Relaxed surfaces of Pd4PbSb3 (P-6m2)

Miller indices refer to the conventional cell with roughly a = 4.1 Å, c = 11.4 Å. A slab's termination, or an adsorbate's site, needn't be the most stable one. Unless it was free, the lattice is the bulk crystal's, which may come from another functional.

A (10-10) slab (3 Pb, 12 Pd and 9 Sb atoms), relaxed in r2SCAN with the first 8 atoms held:
24
Lattice="4.1118 0 0 0 11.4332 0 0 0 23.9158" pbc="T T F"
Sb 2.056 2.888 10.771
Sb 2.056 8.545 10.771
Pd 0 1.495 11.958
Pd 0 4.312 11.958
Pd 0 7.121 11.958
Pd 0 9.938 11.958
Pb 2.056 0 13.145
Sb 2.056 5.717 13.145
Sb 0 2.913 7.372
Sb 0 8.52 7.372
Pd 2.056 1.529 8.479
Pd 2.056 4.304 8.496
Pd 2.056 7.13 8.496
Pd 2.056 9.904 8.479
Pb 0 0 9.522
Sb 0 5.717 9.518
Sb 0 2.869 14.424
Sb 0 8.564 14.424
Pd 2.056 4.312 15.398
Pd 2.056 7.121 15.398
Pd 2.056 1.44 15.468
Pd 2.056 9.993 15.468
Sb 0 5.717 16.513
Pb 0 0 16.731

A (10-10) slab (6 Pb, 24 Pd and 18 Sb atoms), relaxed in r2SCAN with the first 20 atoms held:
48
Lattice="8.2236 0 0 0 11.4332 0 0 0 25.1028" pbc="T T F"
Pb 0 0 10.771
Pb 4.112 0 10.771
Sb 0 5.717 10.771
Sb 4.112 5.717 10.771
Sb 2.056 2.888 11.958
Sb 6.168 2.888 11.958
Sb 2.056 8.545 11.958
Sb 6.168 8.545 11.958
Pd 0 1.495 13.145
Pd 4.112 1.495 13.145
Pd 0 4.312 13.145
Pd 4.112 4.312 13.145
Pd 0 7.121 13.145
Pd 4.112 7.121 13.145
Pd 0 9.938 13.145
Pd 4.112 9.938 13.145
Pb 2.056 0 14.332
Pb 6.168 0 14.332
Sb 2.056 5.717 14.332
Sb 6.168 5.717 14.332
Pb 4.112 0 7.624
Sb 8.222 5.717 7.806
Sb 0 2.651 8.444
Sb 0 8.782 8.444
Sb 4.111 3.095 8.46
Sb 4.111 8.339 8.46
Pd 2.16 1.508 9.581
Pd 6.064 1.509 9.582
Pd 1.924 4.307 9.593
Pd 6.299 4.307 9.593
Pd 1.924 7.126 9.593
Pd 6.299 7.126 9.593
Pd 2.16 9.925 9.581
Pd 6.064 9.924 9.582
Sb 0 2.745 15.588
Sb 4.112 2.866 15.614
Sb 4.112 8.567 15.614
Sb 0 8.688 15.588
Pd 1.936 4.271 16.497
Pd 6.288 4.271 16.497
Pd 1.936 7.162 16.497
Pd 6.288 7.162 16.497
Pd 2.103 1.45 16.625
Pd 6.121 1.45 16.625
Pd 2.103 9.983 16.625
Pd 6.121 9.983 16.625
Sb 0 5.717 17.643
Pb 4.112 0 17.847

A (10-11) slab (8 Pb, 32 Pd and 24 Sb atoms), relaxed in r2SCAN with the first 26 atoms held:
64
Lattice="8.2236 0 0 2.0559 11.9749 0 0 0 28.0194" pbc="T T F"
Pd 2.056 5.74 11.445
Pd 6.168 5.74 11.445
Sb 4.112 4.046 12.161
Sb 8.224 4.046 12.161
Pd 2.056 8.43 12.283
Pd 6.168 8.43 12.283
Sb 2.056 0.992 12.453
Sb 6.168 0.992 12.453
Pd 2.056 11.284 13.172
Pd 6.168 11.284 13.172
Pb 4.112 9.504 13.861
Pb 8.224 9.504 13.861
Pd 4.112 1.999 14.01
Pd 8.224 1.999 14.01
Sb 2.056 6.394 14.135
Sb 6.168 6.394 14.135
Pd 4.112 4.682 14.845
Pd 8.224 4.682 14.845
Sb 2.056 2.987 15.561
Sb 6.168 2.987 15.561
Pd 4.112 7.371 15.683
Pd 8.224 7.371 15.683
Sb 2.056 11.908 15.853
Sb 6.168 11.908 15.853
Pd 4.112 10.225 16.572
Pd 8.224 10.225 16.572
Sb 1.927 7.984 7.528
Sb 6.072 8.965 7.487
Sb 6.015 4.641 8.225
Pd 7.559 6.916 8.207
Pd 4.604 6.819 8.292
Sb 2.411 5.242 8.65
Pd 3.806 9.415 8.889
Pd 8.385 9.477 8.896
Sb 8.207 1.898 9.046
Sb 4.119 2.035 9.084
Pd 8.27 4.604 9.542
Pd 2.085 0.342 9.839
Pd 6.08 0.346 9.834
Pb 6.123 10.471 10.323
Pb 2.016 10.656 10.482
Pd 2.108 3.006 10.654
Pd 6.142 3.019 10.658
Sb 8.211 7.441 10.722
Sb 4.098 7.434 10.791
Pb 2.057 8.472 17.161
Pb 6.174 8.469 17.226
Pd 2.012 1.002 17.357
Pd 6.206 0.966 17.413
Sb 4.188 5.207 17.541
Sb 8.284 5.457 17.707
Pd 2.02 3.695 18.14
Pd 6.305 3.665 18.127
Pd 6.113 11.388 18.51
Sb 8.244 1.93 18.989
Sb 4.14 2.129 18.953
Pd 6.055 6.35 19.033
Pd 2.4 6.418 19.017
Sb 3.666 10.982 19.301
Pd 1.696 9.145 19.736
Pd 6.881 9.017 19.8
Sb 8.371 11.251 19.833
Pb 4.299 8.029 20.433
Pb 8.4 6.902 20.616

A (10-13) slab (4 Pb, 16 Pd and 12 Sb atoms), relaxed in r2SCAN with the first 12 atoms held:
32
Lattice="4.1118 0 0 2.0559 15.6474 0 0 0 24.3506" pbc="T T F"
Sb 4.112 14.152 10.399
Pd 4.112 0.341 10.491
Sb 2.056 2.192 10.595
Pd 4.112 11.504 11.174
Pb 4.112 5.112 11.7
Pd 2.056 7.015 11.853
Sb 4.112 8.843 11.937
Pd 4.112 2.399 12.414
Sb 2.056 11.721 13.001
Pd 4.112 13.557 13.093
Sb 2.056 15.408 13.197
Pd 2.056 9.073 13.776
Sb 4.112 0.74 7.815
Pd 2.056 2.454 8.022
Sb 4.112 4.414 8.006
Pb 2.057 7.873 8.106
Pd 2.056 13.812 8.783
Sb 2.056 11.214 9.198
Pd 4.112 9.48 9.355
Pd 4.113 6.75 9.557
Pd 2.056 4.743 9.75
Pb 2.056 2.607 14.282
Sb 2.055 6.375 14.448
Pd 4.111 4.485 14.462
Pd 4.112 15.575 15.091
Pd 2.058 11.257 15.573
Sb 4.113 9.429 15.688
Sb 4.114 12.973 15.787
Pd 4.11 6.811 16.014
Pb 4.111 0.65 16.884
Pd 2.055 2.649 16.955
Sb 4.111 4.323 17.165

A (11-20) slab (5 Pb, 20 Pd and 15 Sb atoms), relaxed in r2SCAN:
40
Lattice="7.1219 0 0 0 11.4332 0 0 0 22.6436" pbc="T T F"
Pb 2.28 0 7.137
Sb 4.839 3.036 7.219
Sb 2.313 5.717 7.205
Sb 4.839 8.397 7.219
Pd 7.015 1.478 7.39
Pd 7.015 9.956 7.39
Pd 0.033 4.312 7.554
Pd 0.033 7.121 7.554
Pd 3.64 1.5 9.143
Pd 3.64 9.933 9.143
Sb 1.257 2.759 9.242
Sb 1.257 8.674 9.242
Pb 5.919 0 9.335
Pd 3.497 4.314 9.254
Sb 5.85 5.717 9.339
Pd 3.497 7.119 9.254
Pb 2.473 0 11.322
Pd 0.026 1.489 11.322
Sb 4.73 2.882 11.322
Pd 0.013 4.277 11.322
Sb 2.338 5.717 11.322
Pd 0.013 7.156 11.322
Sb 4.73 8.552 11.322
Pd 0.026 9.944 11.322
Pb 5.919 0 13.309
Sb 5.85 5.717 13.305
Sb 1.257 2.759 13.401
Pd 3.497 4.314 13.39
Pd 3.497 7.119 13.39
Sb 1.257 8.674 13.401
Pd 3.64 1.5 13.5
Pd 3.64 9.933 13.5
Pd 0.033 4.312 15.09
Pd 0.033 7.121 15.09
Pd 7.015 1.478 15.254
Pd 7.015 9.956 15.254
Sb 4.839 3.036 15.425
Sb 2.313 5.717 15.438
Sb 4.839 8.397 15.425
Pb 2.28 0 15.506

A (20-21) slab (6 Pb, 24 Pd and 18 Sb atoms), relaxed in r2SCAN with the first 19 atoms held:
48
Lattice="4.1118 0 0 2.0559 23.1419 0 0 0 25.9973" pbc="T T F"
Pb 4.112 10.566 10.871
Pd 2.056 20.569 11.227
Sb 2.056 7.53 11.599
Pd 4.112 0.381 11.687
Sb 4.112 16.215 11.75
Pd 4.112 3.164 12.12
Sb 2.056 13.237 12.488
Pd 4.112 5.941 12.553
Pb 4.112 21.863 12.63
Pd 4.112 8.724 12.986
Pd 4.112 11.678 13.446
Sb 2.056 18.827 13.358
Sb 2.056 4.37 13.509
Pd 4.112 14.461 13.88
Sb 4.112 1.392 14.247
Pd 4.112 17.238 14.312
Pb 2.056 10.018 14.389
Pd 4.112 20.021 14.746
Sb 4.112 6.982 15.118
Sb 4.112 2.579 7.47
Sb 4.112 8.104 8.234
Pd 2.056 0.985 8.286
Pd 2.056 3.73 8.836
Pb 2.056 22.362 9.044
Pd 2.056 6.547 9.105
Sb 4.112 13.78 9.161
Pd 2.056 9.264 9.564
Sb 4.112 5.016 9.935
Sb 4.112 19.285 9.929
Pd 2.056 12.236 10.018
Pd 2.056 14.984 10.486
Sb 2.056 1.821 10.748
Pd 2.056 17.775 10.91
Pd 4.112 23.029 15.108
Sb 2.056 15.649 15.183
Pd 2.056 2.669 15.516
Pd 2.056 5.422 15.945
Sb 4.112 12.506 16.076
Pb 2.056 21.557 16.226
Pd 2.056 8.199 16.42
Sb 4.112 3.845 16.824
Sb 4.112 18.096 16.875
Pd 2.056 10.99 16.954
Pd 2.056 13.825 17.15
Pd 2.056 16.509 17.696
Pd 2.056 19.364 17.726
Pb 4.112 9.35 17.949
Sb 4.112 14.936 18.537

A (21-30) slab (8 Pb, 32 Pd and 24 Sb atoms), relaxed in r2SCAN with the first 28 atoms held:
64
Lattice="10.8789 0 0 0 11.4332 0 0 0 24.7386" pbc="T T F"
Pd 6.216 1.495 10.35
Pd 6.216 4.312 10.35
Pd 6.216 7.121 10.35
Pd 6.216 9.938 10.35
Pb 8.548 0 10.799
Sb 8.548 5.717 10.799
Sb 0 2.888 11.248
Sb 0 8.545 11.248
Pd 2.331 1.495 11.696
Pd 2.331 4.312 11.696
Pd 2.331 7.121 11.696
Pd 2.331 9.938 11.696
Pb 4.662 0 12.145
Sb 4.662 5.717 12.145
Sb 6.994 2.888 12.594
Sb 6.994 8.545 12.594
Pd 9.325 1.495 13.042
Pd 9.325 4.312 13.042
Pd 9.325 7.121 13.042
Pd 9.325 9.938 13.042
Pb 0.777 0 13.491
Sb 0.777 5.717 13.491
Sb 3.108 2.888 13.94
Sb 3.108 8.545 13.94
Pd 5.439 1.495 14.388
Pd 5.439 4.312 14.388
Pd 5.439 7.121 14.388
Pd 5.439 9.938 14.388
Sb 0.853 2.923 7.394
Sb 0.853 8.51 7.394
Pd 3.013 1.464 7.893
Pd 3.013 9.969 7.893
Pd 3.078 4.308 7.969
Pd 3.078 7.125 7.969
Pb 5.418 0 8.06
Sb 5.391 5.717 8.114
Sb 7.762 2.912 8.572
Sb 7.762 8.521 8.572
Pd 10.074 1.547 9.061
Pd 10.095 4.295 9.097
Pd 10.095 7.138 9.097
Pd 10.074 9.887 9.061
Pb 1.421 0 9.507
Sb 1.463 5.717 9.479
Sb 3.947 2.836 9.929
Sb 3.947 8.598 9.929
Pb 7.717 0 14.749
Sb 7.712 5.717 14.746
Sb 10.185 2.798 15.32
Sb 10.185 8.635 15.32
Pd 1.523 4.32 15.623
Pd 1.523 7.113 15.623
Pd 1.61 1.436 15.673
Pd 1.61 9.997 15.673
Sb 3.853 5.717 16.136
Pb 3.996 0 16.347
Sb 6.241 2.907 16.619
Sb 6.241 8.526 16.619
Pd 8.558 4.285 16.743
Pd 8.558 7.148 16.743
Pd 8.503 1.47 16.859
Pd 8.503 9.963 16.859
Sb 10.75 5.717 17.303
Pb 10.805 0 17.428

A (11-22) slab (6 Pb, 24 Pd and 18 Sb atoms), relaxed in r2SCAN:
48
Lattice="7.1219 0 0 0 12.1501 0 0 0 26.0477" pbc="T T F"
Sb 1.171 7.042 7.248
Sb 2.348 4.471 7.815
Pd 3.101 8.724 7.866
Pb 5.678 9.98 7.973
Pd 6.663 5.363 8.837
Pd 3.484 11.421 8.821
Sb 1.282 0.717 9.011
Sb 4.618 7.023 9.116
Pd 0.059 8.084 9.453
Pd 1.164 3.311 9.822
Pd 3.537 1.859 10.018
Pd 3.579 4.829 10.195
Sb 5.745 3.258 10.284
Pb 2.309 9.475 10.33
Pd 7.04 10.861 10.309
Sb 1.154 5.998 10.909
Sb 4.774 11.975 11.039
Pd 0.317 1.186 11.56
Pd 3.537 7.31 11.619
Pb 5.972 8.725 11.93
Sb 2.456 2.857 12.216
Pd 7.039 3.851 12.65
Pd 3.637 10.067 12.727
Sb 4.762 5.278 12.907
Sb 1.201 11.369 13.141
Pd 0.076 6.58 13.321
Pd 3.478 0.646 13.397
Sb 6.017 1.64 13.832
Pb 2.411 7.921 14.117
Pd 7.098 9.337 14.429
Pd 3.878 3.311 14.488
Sb 1.213 4.671 15.009
Sb 4.715 10.649 15.139
Pd 3.479 5.786 15.739
Pb 5.87 7.172 15.717
Sb 2.184 1.238 15.763
Pd 0.018 11.818 15.852
Pd 7.098 2.638 16.03
Pd 4.725 1.186 16.225
Pd 3.62 8.563 16.594
Sb 1.057 9.623 16.932
Sb 4.842 3.779 17.037
Pd 7.045 5.226 17.227
Pd 3.102 11.283 17.211
Pb 2.117 6.667 18.075
Sb 5.909 0.026 18.232
Pd 6.662 7.923 18.182
Sb 4.732 9.605 18.8

A (10-12) slab (12 Pb, 48 Pd and 36 Sb atoms), relaxed in r2SCAN with the first 42 atoms held:
96
Lattice="12.3355 0 0 0 13.4699 0 0 0 26.5575" pbc="T T F"
Sb 2.056 4.115 11.511
Sb 6.168 4.115 11.511
Sb 10.28 4.115 11.511
Sb 0 10.901 11.542
Sb 4.112 10.901 11.542
Sb 8.224 10.901 11.542
Pd 0 2.279 11.766
Pd 4.112 2.279 11.766
Pd 8.224 2.279 11.766
Pd 2.056 9.09 11.813
Pd 6.168 9.09 11.813
Pd 10.28 9.09 11.813
Sb 2.056 0.459 12.03
Sb 6.168 0.459 12.03
Sb 10.28 0.459 12.03
Pb 0 7.194 12.03
Pb 4.112 7.194 12.03
Pb 8.224 7.194 12.03
Pd 0 4.67 13.255
Pd 4.112 4.67 13.255
Pd 8.224 4.67 13.255
Pd 2.056 11.481 13.303
Pd 6.168 11.481 13.303
Pd 10.28 11.481 13.303
Sb 0 2.232 14.533
Sb 4.112 2.232 14.533
Sb 8.224 2.232 14.533
Sb 2.056 9.018 14.565
Sb 6.168 9.018 14.565
Sb 10.28 9.018 14.565
Pd 2.056 0.396 14.788
Pd 6.168 0.396 14.788
Pd 10.28 0.396 14.788
Pd 0 7.208 14.836
Pd 4.112 7.208 14.836
Pd 8.224 7.208 14.836
Pb 2.056 5.311 15.053
Pb 6.168 5.311 15.053
Pb 10.28 5.311 15.053
Sb 0 12.046 15.053
Sb 4.112 12.046 15.053
Sb 8.224 12.046 15.053
Sb 0.119 6.189 8.343
Sb 0.25 1.981 8.411
Sb 8.42 5.51 8.542
Sb 4.093 5.749 8.493
Sb 10.191 12.547 8.58
Sb 2.029 12.724 8.564
Sb 6.175 13.053 8.557
Sb 7.904 2.124 8.651
Pb 9.832 9.065 8.793
Pb 2.447 9.2 8.779
Pd 6.143 4.005 8.932
Pd 1.705 4.079 8.944
Pd 10.913 4.183 8.949
Pb 6.172 8.833 8.867
Pd 7.854 10.996 8.904
Pd 12.334 11.024 8.92
Pd 4.53 10.987 8.95
Sb 3.925 2.483 9.054
Pd 10.257 1.627 9.584
Pd 12.324 8.447 9.681
Pd 2.193 6.59 10.139
Pd 6.221 6.48 10.182
Pd 10.179 6.564 10.193
Pd 4.049 13.414 10.241
Pd 0.048 13.39 10.349
Pd 8.215 13.331 10.387
Pd 12.331 9.756 16.216
Pd 2.174 2.781 16.333
Pd 10.12 2.8 16.3
Pd 4.105 9.613 16.311
Pd 8.221 9.594 16.302
Pd 6.182 2.758 16.357
Pd 12.274 1.106 16.874
Pd 10.503 7.915 17.067
Pd 1.827 7.952 17.098
Sb 6.325 0.316 17.539
Sb 4.261 7.124 17.601
Sb 8.087 7.127 17.633
Sb 2.229 0.197 17.651
Pd 4.32 11.973 17.693
Pd 8.222 11.971 17.68
Sb 9.98 0.442 17.847
Pd 2.017 5.327 17.766
Pd 6.199 5.328 17.755
Pd 10.254 5.283 17.778
Pd 0.008 12.038 17.773
Sb 6.198 10.02 18.033
Sb 10.335 10.33 18.155
Sb 2.067 10.359 18.17
Pb 8.215 3.405 18.267
Pb 12.331 3.513 18.256
Pb 4.095 3.631 18.252
Sb 12.319 6.904 18.65
Pd 4.279 1.072 18.874
